Relaxed crystal structures

MnTe2O5 (Pbcn), relaxed in r2SCAN+U:
{"group": "Pbcn", "cell": {"a": 7.365, "b": 10.952, "c": 6.16}, "sites": [["Mn", "4c", 0, 0.4426, 0.25], ["Te", "8d", 0.1317, 0.1553, 0.0165], ["O", "8d", 0.1935, 0.2895, 0.1884], ["O", "8d", 0.3445, 0.0653, 0.0488], ["O", "4c", 0, 0.065, 0.25]]}

NaMn5Al4Si5O20(AsO4) (I-4c2), relaxed in r2SCAN+U:
{"group": "I-4c2", "cell": {"a": 11.66, "c": 11.71}, "sites": [["Na", "4a", 0, 0, 0.25], ["As", "4b", 0, 0, 0], ["Si", "4c", 0, 0.5, 0.25], ["Mn", "4d", 0, 0.5, 0], ["Mn", "16i", 0.1249, 0.7474, 0.8722], ["Si", "16i", 0.3758, 0.7511, 0.8752], ["Al", "16i", -0.0012, 0.7474, 0.6265], ["O", "16i", 0.0342, 0.7916, 0.2774], ["O", "16i", 0.9652, 0.7026, 0.9739], ["O", "16i", 0.6516, 0.785, 0.6711], ["O", "16i", 0.3482, 0.7136, 0.5796], ["O", "16i", 0.0485, 0.4038, 0.6599], ["O", "16i", 0.9466, 0.1006, 0.5889]]}

NaCa2Mn2(AsO4)3 (I41/acd), relaxed in r2SCAN+U:
{"group": "I4_1/acd", "origin": 2, "cell": {"a": 12.514, "c": 12.547}, "sites": [["Na", "8b", 0, 0.25, 0.125], ["Ca", "16e", 0.1205, 0, 0.25], ["Mn", "16c", 0, 0, 0], ["As", "8a", 0, 0.25, 0.375], ["As", "16e", 0.3726, 0, 0.25], ["O", "32g", 0.0419, 0.0509, 0.6587], ["O", "32g", 0.66, 0.0351, 0.0533], ["O", "32g", 0.0575, 0.6593, 0.0418]]}

ZnMn12Al7Si11O44(AsO4) (P1), relaxed in r2SCAN+U:
{"group": "P1", "cell": {"a": 10.119, "b": 10.12, "c": 10.121, "alpha": 109.43, "beta": 109.56, "gamma": 109.62}, "sites": [["Zn", "1a", -0.0056, -0.0029, 0.0012], ["As", "1a", 0.2556, 0.1286, 0.8753], ["Al", "1a", 0.5034, -0.0024, 0.0033], ["Al", "1a", 0.0003, 0.5012, 0.0003], ["Al", "1a", -0.0032, -0.0003, 0.4941], ["Al", "1a", -0.0007, 0.4998, 0.4989], ["Al", "1a", 0.5005, -0.0006, 0.5003], ["Al", "1a", 0.5046, 0.5054, 0.0023], ["Al", "1a", 0.4994, 0.5002, 0.5003], ["Mn", "1a", 0.241, 0.3741, 0.1281], ["Mn", "1a", 0.3771, 0.1267, 0.2579], ["Mn", "1a", 0.1233, 0.2448, 0.3699], ["Mn", "1a", 0.248, 0.8655, 0.6178], ["Mn", "1a", 0.8721, 0.623, 0.2478], ["Mn", "1a", 0.6311, 0.2515, 0.8694], ["Mn", "1a", 0.7572, 0.6318, 0.8774], ["Mn", "1a", 0.6316, 0.8772, 0.7555], ["Mn", "1a", 0.8699, 0.747, 0.6272], ["Mn", "1a", 0.7519, 0.1279, 0.3768], ["Mn", "1a", 0.1211, 0.3811, 0.7483], ["Mn", "1a", 0.3756, 0.7521, 0.128], ["Si", "1a", 0.2506, 0.624, 0.375], ["Si", "1a", 0.6224, 0.3745, 0.2502], ["Si", "1a", 0.3751, 0.25, 0.6246], ["Si", "1a", 0.1279, 0.875, 0.2547], ["Si", "1a", 0.8746, 0.2555, 0.1286], ["Si", "1a", 0.7493, 0.3764, 0.625], ["Si", "1a", 0.3765, 0.625, 0.7493], ["Si", "1a", 0.6251, 0.7501, 0.376], ["Si", "1a", 0.7447, 0.8719, 0.1249], ["Si", "1a", 0.8733, 0.1254, 0.7452], ["Si", "1a", 0.1251, 0.7456, 0.8711], ["O", "1a", 0.7029, 0.6875, 0.0886], ["O", "1a", 0.6873, 0.0867, 0.7002], ["O", "1a", 0.0864, 0.7001, 0.685], ["O", "1a", 0.2955, 0.3185, 0.9133], ["O", "1a", 0.3139, 0.9128, 0.3003], ["O", "1a", 0.9125, 0.2998, 0.3139], ["O", "1a", 0.1044, 0.6132, 0.415], ["O", "1a", 0.6087, 0.414, 0.1032], ["O", "1a", 0.4172, 0.1048, 0.614], ["O", "1a", 0.8952, 0.3867, 0.5842], ["O", "1a", 0.3867, 0.5835, 0.8948], ["O", "1a", 0.5842, 0.8959, 0.3868], ["O", "1a", 0.3946, 0.8119, 0.5124], ["O", "1a", 0.8113, 0.5116, 0.3929], ["O", "1a", 0.5111, 0.3926, 0.8137], ["O", "1a", 0.6054, 0.188, 0.4875], ["O", "1a", 0.1875, 0.4883, 0.6056], ["O", "1a", 0.4879, 0.6068, 0.1872], ["O", "1a", 0.7792, 0.8733, 0.9802], ["O", "1a", 0.8785, 0.9836, 0.7839], ["O", "1a", 0.9824, 0.784, 0.874], ["O", "1a", 0.2185, 0.1279, 0.0243], ["O", "1a", 0.1268, 0.0189, 0.2175], ["O", "1a", 0.0179, 0.2177, 0.1256], ["O", "1a", 0.8789, 0.3983, 0.0825], ["O", "1a", 0.4016, 0.0814, 0.8748], ["O", "1a", 0.0814, 0.8784, 0.397], ["O", "1a", 0.1213, 0.6033, 0.9177], ["O", "1a", 0.602, 0.9166, 0.1227], ["O", "1a", 0.9198, 0.1222, 0.603], ["O", "1a", 0.8134, 0.8032, 0.4203], ["O", "1a", 0.8014, 0.4197, 0.8127], ["O", "1a", 0.4209, 0.8135, 0.8025], ["O", "1a", 0.1872, 0.196, 0.5814], ["O", "1a", 0.1982, 0.581, 0.1874], ["O", "1a", 0.5777, 0.186, 0.1965], ["O", "1a", 0.6155, 0.697, 0.5101], ["O", "1a", 0.6977, 0.5114, 0.616], ["O", "1a", 0.5108, 0.6159, 0.6968], ["O", "1a", 0.3842, 0.303, 0.4904], ["O", "1a", 0.302, 0.4891, 0.3841], ["O", "1a", 0.4882, 0.3831, 0.3034], ["O", "1a", 0.6881, 0.1071, 0.991], ["O", "1a", 0.1033, 0.983, 0.684], ["O", "1a", 0.9904, 0.6888, 0.1062], ["O", "1a", 0.3114, 0.8945, 0.0074], ["O", "1a", 0.8936, 0.011, 0.3101], ["O", "1a", 0.0097, 0.3126, 0.8933]]}

CdMn12Al7Si11O44(AsO4) (P1), relaxed in r2SCAN+U:
{"group": "P1", "cell": {"a": 10.154, "b": 10.158, "c": 10.16, "alpha": 109.43, "beta": 109.56, "gamma": 109.67}, "sites": [["Cd", "1a", -0.0044, -0.0019, 0.0024], ["As", "1a", 0.2608, 0.1325, 0.8741], ["Al", "1a", 0.5035, -0.0024, 0.0037], ["Al", "1a", 0.0001, 0.5017, 0.0005], ["Al", "1a", -0.0035, -0.0003, 0.4935], ["Al", "1a", -0.001, 0.4999, 0.4989], ["Al", "1a", 0.5005, -0.0006, 0.5005], ["Al", "1a", 0.5037, 0.5052, 0.0023], ["Al", "1a", 0.4995, 0.5005, 0.5003], ["Mn", "1a", 0.2469, 0.3795, 0.1307], ["Mn", "1a", 0.3818, 0.13, 0.2645], ["Mn", "1a", 0.1264, 0.2519, 0.3755], ["Mn", "1a", 0.2456, 0.863, 0.6172], ["Mn", "1a", 0.8698, 0.6226, 0.2461], ["Mn", "1a", 0.6304, 0.2499, 0.8673], ["Mn", "1a", 0.7499, 0.6265, 0.8741], ["Mn", "1a", 0.6267, 0.8746, 0.7496], ["Mn", "1a", 0.8676, 0.7422, 0.6228], ["Mn", "1a", 0.7536, 0.13, 0.3776], ["Mn", "1a", 0.1222, 0.3823, 0.7497], ["Mn", "1a", 0.376, 0.7543, 0.1304], ["Si", "1a", 0.2506, 0.6235, 0.375], ["Si", "1a", 0.6211, 0.3741, 0.2502], ["Si", "1a", 0.3751, 0.2504, 0.6239], ["Si", "1a", 0.1315, 0.8746, 0.2601], ["Si", "1a", 0.874, 0.2609, 0.1321], ["Si", "1a", 0.7494, 0.3775, 0.6254], ["Si", "1a", 0.3773, 0.6253, 0.7493], ["Si", "1a", 0.625, 0.7501, 0.3767], ["Si", "1a", 0.7391, 0.8683, 0.1254], ["Si", "1a", 0.87, 0.1262, 0.7403], ["Si", "1a", 0.1257, 0.741, 0.8677], ["O", "1a", 0.7024, 0.6859, 0.0925], ["O", "1a", 0.6857, 0.09, 0.6999], ["O", "1a", 0.0898, 0.7, 0.6833], ["O", "1a", 0.2952, 0.3202, 0.909], ["O", "1a", 0.3157, 0.9096, 0.3009], ["O", "1a", 0.9091, 0.3002, 0.3156], ["O", "1a", 0.1043, 0.6106, 0.4141], ["O", "1a", 0.6048, 0.4124, 0.1029], ["O", "1a", 0.4165, 0.1054, 0.6116], ["O", "1a", 0.8955, 0.3898, 0.5858], ["O", "1a", 0.3892, 0.5848, 0.8948], ["O", "1a", 0.5851, 0.8958, 0.3895], ["O", "1a", 0.394, 0.8117, 0.5131], ["O", "1a", 0.8104, 0.512, 0.3921], ["O", "1a", 0.5115, 0.3926, 0.8134], ["O", "1a", 0.6063, 0.1887, 0.4876], ["O", "1a", 0.188, 0.488, 0.6059], ["O", "1a", 0.4868, 0.607, 0.1878], ["O", "1a", 0.7617, 0.862, 0.9741], ["O", "1a", 0.8684, 0.9784, 0.7684], ["O", "1a", 0.9766, 0.7683, 0.8634], ["O", "1a", 0.2336, 0.1384, 0.0287], ["O", "1a", 0.1383, 0.0254, 0.2348], ["O", "1a", 0.0238, 0.2347, 0.1362], ["O", "1a", 0.8755, 0.4009, 0.0827], ["O", "1a", 0.4036, 0.0813, 0.8715], ["O", "1a", 0.0814, 0.8754, 0.3995], ["O", "1a", 0.1243, 0.6016, 0.9179], ["O", "1a", 0.5996, 0.9168, 0.1262], ["O", "1a", 0.9195, 0.1254, 0.6005], ["O", "1a", 0.8134, 0.8042, 0.4215], ["O", "1a", 0.8021, 0.4213, 0.813], ["O", "1a", 0.4222, 0.8138, 0.8035], ["O", "1a", 0.187, 0.195, 0.5798], ["O", "1a", 0.197, 0.5801, 0.1875], ["O", "1a", 0.5761, 0.1858, 0.1957], ["O", "1a", 0.6148, 0.6949, 0.5086], ["O", "1a", 0.6953, 0.5098, 0.6151], ["O", "1a", 0.5089, 0.6151, 0.6942], ["O", "1a", 0.3854, 0.3059, 0.4925], ["O", "1a", 0.3045, 0.4912, 0.385], ["O", "1a", 0.4895, 0.3838, 0.3058], ["O", "1a", 0.6901, 0.1089, 0.9941], ["O", "1a", 0.1045, 0.9859, 0.6858], ["O", "1a", 0.9931, 0.6912, 0.108], ["O", "1a", 0.3094, 0.8931, 0.0045], ["O", "1a", 0.8919, 0.0083, 0.3078], ["O", "1a", 0.0069, 0.3111, 0.8915]]}

CaCdMn11Al7Si11O44(AsO4) (P1), relaxed in r2SCAN+U:
{"group": "P1", "cell": {"a": 10.183, "b": 10.174, "c": 10.186, "alpha": 109.18, "beta": 109.79, "gamma": 109.82}, "sites": [["Cd", "1a", -0.0044, -0.0027, 0.0016], ["As", "1a", 0.2614, 0.1279, 0.8702], ["Al", "1a", 0.5035, -0.0037, 0.0032], ["Al", "1a", -0.0002, 0.503, 0.0017], ["Al", "1a", -0.0028, -0.0004, 0.493], ["Al", "1a", -0.0013, 0.5003, 0.4997], ["Al", "1a", 0.5004, -0.0002, 0.5008], ["Al", "1a", 0.505, 0.5048, 0.0008], ["Al", "1a", 0.4996, 0.5015, 0.5017], ["Ca", "1a", 0.2498, 0.3786, 0.1279], ["Mn", "1a", 0.3825, 0.1294, 0.2653], ["Mn", "1a", 0.1258, 0.252, 0.3766], ["Mn", "1a", 0.2453, 0.8621, 0.6165], ["Mn", "1a", 0.87, 0.6224, 0.2464], ["Mn", "1a", 0.631, 0.2488, 0.8659], ["Mn", "1a", 0.7508, 0.627, 0.8745], ["Mn", "1a", 0.6271, 0.8755, 0.7511], ["Mn", "1a", 0.8677, 0.7418, 0.6224], ["Mn", "1a", 0.7537, 0.1301, 0.3778], ["Mn", "1a", 0.1215, 0.383, 0.7492], ["Mn", "1a", 0.3765, 0.7565, 0.1318], ["Si", "1a", 0.2501, 0.6257, 0.3775], ["Si", "1a", 0.6206, 0.3737, 0.2506], ["Si", "1a", 0.376, 0.251, 0.6239], ["Si", "1a", 0.1309, 0.8746, 0.2591], ["Si", "1a", 0.8726, 0.2602, 0.1332], ["Si", "1a", 0.7495, 0.3779, 0.6258], ["Si", "1a", 0.3777, 0.6243, 0.749], ["Si", "1a", 0.6255, 0.751, 0.3764], ["Si", "1a", 0.74, 0.8687, 0.1257], ["Si", "1a", 0.8705, 0.1266, 0.74], ["Si", "1a", 0.1259, 0.7402, 0.8678], ["O", "1a", 0.7033, 0.6864, 0.0925], ["O", "1a", 0.6863, 0.0901, 0.6997], ["O", "1a", 0.09, 0.6994, 0.684], ["O", "1a", 0.2967, 0.3152, 0.9043], ["O", "1a", 0.3157, 0.911, 0.3012], ["O", "1a", 0.9074, 0.3011, 0.3165], ["O", "1a", 0.1035, 0.6118, 0.4158], ["O", "1a", 0.6047, 0.4132, 0.1043], ["O", "1a", 0.4177, 0.1067, 0.6114], ["O", "1a", 0.8955, 0.3901, 0.5867], ["O", "1a", 0.3887, 0.5821, 0.8932], ["O", "1a", 0.5846, 0.896, 0.3899], ["O", "1a", 0.3943, 0.8138, 0.515], ["O", "1a", 0.8097, 0.5121, 0.393], ["O", "1a", 0.5134, 0.393, 0.8133], ["O", "1a", 0.6065, 0.189, 0.4876], ["O", "1a", 0.1876, 0.4876, 0.6062], ["O", "1a", 0.4883, 0.6095, 0.1868], ["O", "1a", 0.7623, 0.8629, 0.9748], ["O", "1a", 0.8691, 0.979, 0.7685], ["O", "1a", 0.9775, 0.7681, 0.8632], ["O", "1a", 0.2331, 0.1256, 0.021], ["O", "1a", 0.1386, 0.0256, 0.2341], ["O", "1a", 0.0202, 0.2311, 0.1381], ["O", "1a", 0.8751, 0.4, 0.0827], ["O", "1a", 0.4049, 0.0786, 0.8687], ["O", "1a", 0.0807, 0.8748, 0.3976], ["O", "1a", 0.124, 0.6011, 0.9188], ["O", "1a", 0.6006, 0.9168, 0.1266], ["O", "1a", 0.9207, 0.1261, 0.6012], ["O", "1a", 0.8135, 0.8053, 0.4215], ["O", "1a", 0.8021, 0.421, 0.8129], ["O", "1a", 0.423, 0.8125, 0.8037], ["O", "1a", 0.1876, 0.1943, 0.5787], ["O", "1a", 0.1955, 0.5859, 0.1917], ["O", "1a", 0.5751, 0.1853, 0.1951], ["O", "1a", 0.6146, 0.694, 0.5069], ["O", "1a", 0.6954, 0.5097, 0.6152], ["O", "1a", 0.5106, 0.6155, 0.6959], ["O", "1a", 0.3854, 0.3068, 0.4927], ["O", "1a", 0.305, 0.4957, 0.3911], ["O", "1a", 0.4885, 0.3824, 0.3057], ["O", "1a", 0.689, 0.1084, 0.9943], ["O", "1a", 0.1041, 0.9829, 0.6821], ["O", "1a", 0.9913, 0.6916, 0.1065], ["O", "1a", 0.311, 0.89, 0.0041], ["O", "1a", 0.8927, 0.009, 0.3081], ["O", "1a", 0.0069, 0.3115, 0.8915]]}
